Relaxed structures: R-3m Pt2Te3(0001) on Fm-3m Cu(110)

5 cells of Pt2Te3(0001) on 8 of Cu(110), with [10-10] along [001]; the film is strained by +2.7% and +0.6% in the plane and −2.0% along its normal. The learned potential PET-MAD placed the film on the substrate, for up to three pairs of terminations. DFT then relaxed up to 6 Å on each side of the interface, with the rest of the substrate held and the rest of the film rigid, and the same atoms of each slab alone.

The interface (80 Cu, 20 Pt and 30 Te atoms), relaxed in r2SCAN+rVV10:
130
Lattice="0 7.1388 0 -10.0957 -3.5694 0 0 0 40.96" pbc="T T F"
Cu -8.83 -1.787 6.812
Cu -6.306 -1.787 6.812
Cu -8.83 1.783 6.812
Cu -6.306 1.783 6.812
Cu -3.782 1.783 6.812
Cu -1.258 1.783 6.812
Cu -3.782 5.352 6.812
Cu -1.258 5.352 6.812
Cu -10.092 -0.002 7.948
Cu -7.568 -0.002 7.948
Cu -5.044 -0.002 7.948
Cu -2.52 -0.002 7.948
Cu -10.092 3.568 7.948
Cu -7.568 3.568 7.948
Cu -5.044 3.568 7.948
Cu -2.52 3.568 7.948
Cu -8.829 -1.784 9.245
Cu -6.305 -1.785 9.245
Cu -8.829 1.785 9.245
Cu -6.305 1.785 9.245
Cu -3.781 1.785 9.245
Cu -1.257 1.785 9.245
Cu -3.781 5.354 9.245
Cu -1.257 5.354 9.245
Cu -10.094 -3.569 10.48
Cu -10.094 0 10.48
Cu -7.57 0 10.48
Cu -5.046 0 10.48
Cu -2.523 0 10.48
Cu -7.57 3.569 10.48
Cu -5.046 3.569 10.48
Cu -2.523 3.569 10.48
Cu -8.834 -1.785 11.718
Cu -6.31 -1.785 11.718
Cu -8.834 1.785 11.718
Cu -6.31 1.785 11.718
Cu -3.786 1.785 11.718
Cu -1.262 1.785 11.718
Cu -3.786 5.354 11.718
Cu -1.262 5.354 11.718
Cu -10.093 -0.001 12.984
Cu -7.575 0.004 12.976
Cu -5.052 -0.005 12.989
Cu -2.523 0.001 12.979
Cu -0.006 0.001 12.978
Cu -7.571 3.565 12.989
Cu -5.049 3.574 12.976
Cu -2.53 3.568 12.984
Cu -8.835 -1.794 14.227
Cu -6.323 -1.784 14.233
Cu -8.84 1.794 14.235
Cu -6.305 1.784 14.232
Cu -3.796 1.776 14.228
Cu -1.264 1.796 14.231
Cu -1.268 5.342 14.227
Cu -3.784 5.362 14.236
Cu -10.091 0.002 15.496
Cu -7.582 0.007 15.459
Cu -5.057 -0.012 15.52
Cu -2.52 0.001 15.474
Cu -0.014 -0.002 15.476
Cu -7.572 3.561 15.518
Cu -5.05 3.579 15.459
Cu -2.539 3.568 15.5
Cu -8.837 -1.797 16.732
Cu -3.795 1.773 16.732
Cu -1.269 1.802 16.746
Cu -1.269 5.34 16.74
Cu -6.317 -1.789 16.757
Cu -8.845 1.794 16.767
Cu -6.317 1.778 16.75
Cu -3.79 5.362 16.771
Cu -7.581 0.017 17.892
Cu -2.521 0.034 17.932
Cu -0.018 0.03 17.94
Cu -5.056 3.581 17.887
Cu -5.053 -0.024 18.048
Cu -7.585 3.542 18.043
Cu -2.537 3.552 18.003
Cu -0.002 3.558 17.993
Te -1.225 1.837 19.711
Te -9.286 1.854 19.74
Te -7.282 -1.686 19.811
Te -5.258 1.889 19.82
Te -3.251 5.43 19.753
Pt -9.304 -0.593 21.208
Pt -5.254 -0.586 21.217
Pt -7.28 2.981 21.22
Pt -3.23 2.981 21.209
Pt -1.218 6.544 21.19
Te -9.306 -2.982 22.536
Te -3.222 0.593 22.536
Te -1.215 4.156 22.527
Te -7.282 0.604 22.555
Te -5.249 4.18 22.556
Te -7.284 -1.627 25.135
Te -9.303 1.942 25.135
Te -5.265 1.942 25.135
Te -1.227 1.942 25.135
Te -3.246 5.511 25.135
Pt -9.303 -0.42 26.299
Pt -5.265 -0.42 26.299
Pt -1.227 -0.42 26.299
Pt -7.284 3.149 26.299
Pt -3.246 3.149 26.299
Pt -9.303 -2.79 27.742
Pt -7.284 0.78 27.742
Pt -3.246 0.779 27.742
Pt -5.265 4.349 27.742
Pt -1.227 4.349 27.742
Te -7.284 -1.583 28.907
Te -9.303 1.986 28.907
Te -5.265 1.986 28.907
Te -1.227 1.986 28.907
Te -3.246 5.555 28.907
Te -9.314 -0.375 31.571
Te -5.275 -0.375 31.571
Te -1.237 -0.375 31.571
Te -7.295 3.195 31.571
Te -3.256 3.195 31.571
Pt -9.313 -2.743 32.914
Pt -7.294 0.827 32.914
Pt -3.255 0.827 32.914
Pt -5.274 4.396 32.914
Pt -1.236 4.396 32.914
Te -7.294 -1.537 34.272
Te -9.313 2.032 34.272
Te -5.275 2.032 34.272
Te -1.237 2.032 34.272
Te -3.256 5.602 34.272

The strained slab of R-3m Pt2Te3(0001) alone (20 Pt and 30 Te atoms), relaxed in r2SCAN+rVV10:
50
Lattice="0 7.1388 0 -10.0957 -3.5694 0 0 0 28" pbc="T T F"
Te -7.286 -1.758 6.787
Te -9.306 1.811 6.787
Te -5.267 1.811 6.787
Te -1.229 1.811 6.786
Te -3.248 5.38 6.787
Pt -9.305 -0.555 8.134
Pt -5.266 -0.554 8.134
Pt -7.285 3.015 8.134
Pt -3.247 3.015 8.134
Pt -1.228 6.585 8.134
Te -9.304 -2.922 9.472
Te -7.285 0.648 9.472
Te -3.247 0.647 9.472
Te -5.266 4.217 9.472
Te -1.228 4.217 9.472
Te -7.275 -1.688 12.117
Te -9.294 1.882 12.117
Te -5.256 1.882 12.117
Te -1.217 1.882 12.117
Te -3.236 5.451 12.117
Pt -9.294 -0.481 13.281
Pt -5.256 -0.481 13.281
Pt -7.275 3.089 13.281
Pt -3.236 3.089 13.281
Pt -1.217 6.658 13.281
Pt -9.294 -2.85 14.724
Pt -7.275 0.719 14.724
Pt -3.236 0.719 14.724
Pt -5.255 4.289 14.724
Pt -1.217 4.289 14.724
Te -7.275 -1.644 15.889
Te -9.294 1.926 15.889
Te -5.256 1.926 15.889
Te -1.217 1.926 15.889
Te -3.236 5.495 15.889
Te -9.304 -0.435 18.553
Te -5.266 -0.435 18.553
Te -7.285 3.135 18.553
Te -3.247 3.134 18.553
Te -1.228 6.704 18.553
Pt -9.303 -2.803 19.896
Pt -7.284 0.767 19.896
Pt -3.246 0.767 19.896
Pt -5.265 4.336 19.896
Pt -1.227 4.336 19.896
Te -7.285 -1.597 21.254
Te -9.304 1.972 21.254
Te -5.266 1.972 21.254
Te -1.227 1.972 21.254
Te -3.246 5.542 21.254
